Relaxed point defects in Y3Ag4Al4 (Immm)

Each is one defect in a periodic cell, named by the atoms that it adds and removes. Nearby atoms may have rearranged, and its site needn't be the most stable one. Unless it was free, the lattice is the bulk crystal's, which may come from another functional.

One Al vacancy (Ag20Al19Y15), relaxed in r2SCAN:
54
Lattice="0 7.2221 -8.8207 7.1746 10.8331 -2.2052 7.1746 -10.8331 2.2052" pbc="T T T"
Ag 9.661 8.648 -8.869
Ag 4.73 8.554 -8.815
Al 7.175 9.518 -8.827
Al 11.282 10.833 -8.821
Al 7.175 12.149 -8.815
Ag 9.661 13.018 -8.773
Ag 4.73 13.112 -8.826
Y 5.337 10.851 -6.7
Y 7.495 0 -6.616
Y 5.373 3.609 -6.604
Y 8.928 3.671 -6.609
Ag 2.443 4.982 -6.599
Ag 11.829 5.078 -6.613
Al 3.99 7.169 -6.623
Y 7.156 7.226 -6.605
Al 10.317 7.288 -6.627
Y 8.956 10.801 -6.627
Ag 4.686 8.617 -4.452
Al 7.157 -4.939 -4.413
Al 7.166 -2.294 -4.444
Ag 4.723 -1.382 -4.413
Ag 9.664 -1.418 -4.441
Ag 4.68 1.409 -4.392
Ag 9.634 1.403 -4.437
Al 7.144 2.295 -4.414
Al 3.18 3.616 -4.378
Al 11.164 3.631 -4.42
Y 14.322 3.614 -4.392
Al 7.141 4.916 -4.383
Ag 4.686 5.827 -4.368
Ag 9.614 5.834 -4.431
Ag 9.614 8.61 -4.389
Al 7.141 9.528 -4.438
Al 7.144 12.149 -4.406
Y 5.403 -3.611 -2.205
Y 8.937 -3.611 -2.205
Al 3.989 -0.02 -2.196
Y 7.147 -0.003 -2.223
Al 10.355 -0.005 -2.238
Ag 2.46 2.208 -2.178
Ag 11.855 2.202 -2.224
Y 8.956 3.643 -2.194
Y 7.156 7.218 -2.216
Y 5.337 3.593 -2.121
Ag 4.723 -5.841 0.002
Ag 9.664 -5.805 0.031
Al 7.166 -4.928 0.034
Al 3.143 -3.677 0.011
Al 11.165 -3.558 0.007
Al 7.157 -2.283 0.003
Ag 4.655 -1.467 -0.002
Ag 9.618 -1.371 -0.017
Y 1.754 -0.06 -0.007
Y 12.548 0.002 -0.011
